Relaxed surfaces of NbTi2 (P6/mmm)

Miller indices refer to the conventional cell with roughly a = 4.7 Å, c = 2.8 Å. A slab's termination, or an adsorbate's site, needn't be the most stable one. Unless it was free, the lattice is the bulk crystal's, which may come from another functional.

A (10-11) slab (5 Nb and 10 Ti atoms), relaxed in r2SCAN with the first 3 atoms held:
15
Lattice="4.7532 0 0 2.3766 4.9388 0 0 0 24.636" pbc="T T F"
Ti 4.753 4.549 11.939
Nb 4.753 1.508 12.318
Ti 2.377 3.405 12.697
Ti 4.753 1.68 7.458
Nb 2.377 3.51 7.931
Ti 2.377 0.311 8.168
Ti 4.753 3.049 9.696
Nb 4.753 0.012 10.035
Ti 2.377 1.907 10.416
Ti 2.377 1.109 14.22
Nb 4.753 3.004 14.601
Ti 2.377 4.905 14.941
Ti 2.377 2.705 16.468
Nb 4.753 4.445 16.706
Ti 4.753 1.337 17.178

A (20-21) slab (7 Nb and 14 Ti atoms), relaxed in r2SCAN with the first 9 atoms held:
21
Lattice="4.7532 0 0 2.3766 6.836 0 0 0 25.1871" pbc="T T F"
Ti 2.377 4.094 10.676
Nb 4.753 2.179 10.95
Ti 2.377 0.263 11.224
Ti 2.377 6.273 12.32
Nb 4.753 4.357 12.594
Ti 2.377 2.442 12.867
Ti 4.753 1.615 13.963
Nb 4.753 6.536 14.237
Ti 2.377 4.62 14.511
Ti 4.753 6.646 7.62
Ti 4.753 2.603 7.881
Nb 2.377 4.632 7.885
Ti 2.377 2.02 9.124
Nb 4.753 0.023 9.279
Ti 4.753 4.786 9.541
Ti 4.753 3.928 15.647
Nb 2.377 1.855 15.908
Ti 2.377 6.693 16.063
Nb 2.377 4.081 17.303
Ti 4.753 6.111 17.306
Ti 4.753 2.068 17.568

A (0001) slab (4 Nb and 8 Ti atoms), relaxed in r2SCAN with the first 6 atoms held:
12
Lattice="4.7532 0 0 -2.3766 4.1164 0 0 0 24.331" pbc="T T F"
Ti 2.377 1.372 10.119
Ti 0 2.744 10.119
Nb 0 0 11.483
Ti 2.377 1.372 12.848
Ti 0 2.744 12.848
Nb 0 0 14.212
Ti 2.377 1.372 7.545
Ti 0 2.744 7.545
Nb 0 0 8.639
Ti 2.377 1.372 15.553
Ti 0 2.744 15.553
Nb 0 0 16.659

A (30-31) slab (18 Nb and 36 Ti atoms), relaxed in r2SCAN with the first 20 atoms held:
54
Lattice="9.5065 0 0 2.3766 9.1632 0 0 0 25.813" pbc="T T F"
Nb 4.753 7.314 11.068
Nb 9.506 7.314 11.068
Ti 4.753 2.424 11.681
Ti 9.506 2.424 11.681
Ti 2.377 5.479 11.681
Ti 7.13 5.479 11.681
Nb 2.377 0.589 12.294
Nb 7.13 0.589 12.294
Ti 4.753 4.862 12.907
Ti 9.506 4.862 12.907
Ti 2.377 7.917 12.907
Ti 7.13 7.917 12.907
Nb 2.377 3.027 13.519
Nb 7.13 3.027 13.519
Ti 4.753 1.191 14.132
Ti 9.506 1.191 14.132
Ti 4.753 7.3 14.132
Ti 9.506 7.3 14.132
Nb 2.377 5.465 14.745
Nb 7.13 5.465 14.745
Nb 2.37 9.069 7.756
Ti 9.616 6.582 7.909
Ti 4.657 6.687 7.928
Ti 2.409 4.374 8.312
Ti 7.103 4.425 8.323
Nb 9.492 2.363 8.738
Nb 4.758 2.372 8.85
Ti 2.37 0.139 9.031
Ti 7.139 0.093 9.026
Ti 7.152 6.943 9.344
Ti 2.365 6.977 9.329
Nb 4.756 4.841 9.886
Nb 9.508 4.798 9.869
Ti 2.395 2.783 10.412
Ti 7.108 2.774 10.415
Ti 9.501 0.188 10.503
Ti 4.757 0.137 10.551
Ti 9.512 3.428 15.311
Ti 4.75 3.479 15.261
Ti 2.399 0.841 15.398
Ti 7.111 0.833 15.402
Nb 7.127 7.939 15.928
Nb 2.375 7.981 15.944
Ti 4.732 5.835 16.469
Ti 9.518 5.802 16.485
Ti 2.368 3.523 16.786
Ti 7.136 3.478 16.783
Nb 4.748 1.243 16.963
Nb 9.521 1.253 17.075
Ti 4.779 8.353 17.49
Ti 9.475 8.405 17.502
Ti 7.227 6.094 17.886
Ti 2.267 6.197 17.904
Nb 9.513 3.712 18.057

A (11-22) slab (9 Nb and 18 Ti atoms, net moment 0.1 μB), relaxed in r2SCAN with the first 9 atoms held:
27
Lattice="5.4809 0 0 0 8.2328 0 0 0 24.2463" pbc="T T F"
Ti 3.397 2.744 10.94
Nb 0.656 4.116 10.94
Ti 3.397 5.489 10.94
Nb 4.076 0 12.123
Ti 1.336 1.372 12.123
Ti 1.336 6.861 12.123
Ti 4.755 2.744 13.306
Nb 2.015 4.116 13.306
Ti 4.755 5.489 13.306
Ti 4.162 1.384 7.524
Ti 4.16 6.838 7.522
Nb 1.425 8.23 7.635
Ti 1.964 2.704 8.578
Ti 1.961 5.526 8.578
Nb 4.784 4.116 8.669
Nb 2.724 0 9.771
Ti 5.469 1.377 9.801
Ti 5.467 6.857 9.799
Ti 2.683 1.377 14.445
Ti 2.685 6.857 14.447
Nb 5.428 0 14.475
Nb 3.368 4.116 15.578
Ti 0.708 2.704 15.669
Ti 0.71 5.526 15.668
Nb 1.246 8.23 16.611
Ti 3.99 1.384 16.722
Ti 3.992 6.838 16.724
